Relaxed crystal structures

Ti2Fe2Sn (P4/mbm), relaxed in r2SCAN:
{"group": "P4/mbm", "cell": {"a": 6.959, "c": 3.212}, "sites": [["Ti", "4h", 0.1743, 0.6743, 0.5], ["Fe", "4g", 0.3859, 0.8859, 0], ["Sn", "2a", 0, 0, 0]]}

TiVSn (P-3m1), relaxed in r2SCAN:
{"group": "P-3m1", "cell": {"a": 4.622, "c": 5.71}, "sites": [["Ti", "1a", 0, 0, 0], ["Ti", "1b", 0, 0, 0.5], ["V", "2d", "1/3", "2/3", 0.1961], ["Sn", "2d", "1/3", "2/3", 0.7096]]}

TiVSn (P-3m1), no spin, relaxed in r2SCAN:
{"group": "P-3m1", "cell": {"a": 4.546, "c": 5.674}, "sites": [["Ti", "1a", 0, 0, 0], ["Ti", "1b", 0, 0, 0.5], ["V", "2d", "1/3", "2/3", 0.1965], ["Sn", "2d", "1/3", "2/3", 0.7192]]}

TiVSn (I4mm), relaxed in r2SCAN:
{"group": "I4mm", "cell": {"a": 3.408, "c": 8.917}, "sites": [["Ti", "2a", 0, 0, 0], ["V", "2a", 0, 0, 0.3488], ["Sn", "2a", 0, 0, 0.6783]]}

TiCrSn (I4mm), relaxed in r2SCAN:
{"group": "I4mm", "cell": {"a": 3.468, "c": 8.845}, "sites": [["Ti", "2a", 0, 0, 0], ["Cr", "2a", 0, 0, 0.3415], ["Sn", "2a", 0, 0, 0.6747]]}

TiVSn (I4/mmm), relaxed in r2SCAN:
{"group": "I4/mmm", "cell": {"a": 3.847, "c": 14.369}, "sites": [["V", "4c", 0, 0.5, 0], ["Ti", "4e", 0, 0, 0.3361], ["Sn", "4e", 0, 0, 0.1398]]}

TiVSn (Pnma), relaxed in r2SCAN:
{"group": "Pnma", "cell": {"a": 7.22, "b": 3.393, "c": 8.593}, "sites": [["Ti", "4c", 0.0762, 0.25, 0.6922], ["V", "4c", 0.102, 0.25, 0.0747], ["Sn", "4c", 0.7192, 0.25, 0.1169]]}

Ti3VSn2 (P-6m2), relaxed in r2SCAN:
{"group": "P-6m2", "cell": {"a": 4.72, "c": 5.641}, "sites": [["Ti", "2g", 0, 0, 0.2478], ["V", "1c", "1/3", "2/3", 0], ["Sn", "1e", "2/3", "1/3", 0], ["Ti", "1f", "2/3", "1/3", 0.5], ["Sn", "1d", "1/3", "2/3", 0.5]]}

Ti3Mn2Sn3 (Cmcm), relaxed in r2SCAN:
{"group": "Cmcm", "cell": {"a": 13.604, "b": 8.055, "c": 5.342}, "sites": [["Ti", "4c", 0, 0.2378, 0.25], ["Ti", "8g", 0.1034, 0.8968, 0.25], ["Mn", "8e", 0.3317, 0, 0], ["Sn", "4c", 0, 0.6001, 0.25], ["Sn", "8g", 0.2004, 0.2009, 0.25]]}

Ti3V3Sn2 (R32), relaxed in r2SCAN:
{"group": "R32", "cell": {"a": 7.213, "c": 9.005}, "sites": [["Ti", "9d", 0.7541, 0, 0], ["V", "9e", 0.2457, 0, 0.5], ["Sn", "6c", 0, 0, 0.2514]]}

TiVSn (P-3m1), relaxed in PBE:
{"group": "P-3m1", "cell": {"a": 4.617, "c": 5.694}, "sites": [["Ti", "1a", 0, 0, 0], ["Ti", "1b", 0, 0, 0.5], ["V", "2d", "1/3", "2/3", 0.1973], ["Sn", "2d", "1/3", "2/3", 0.7119]]}
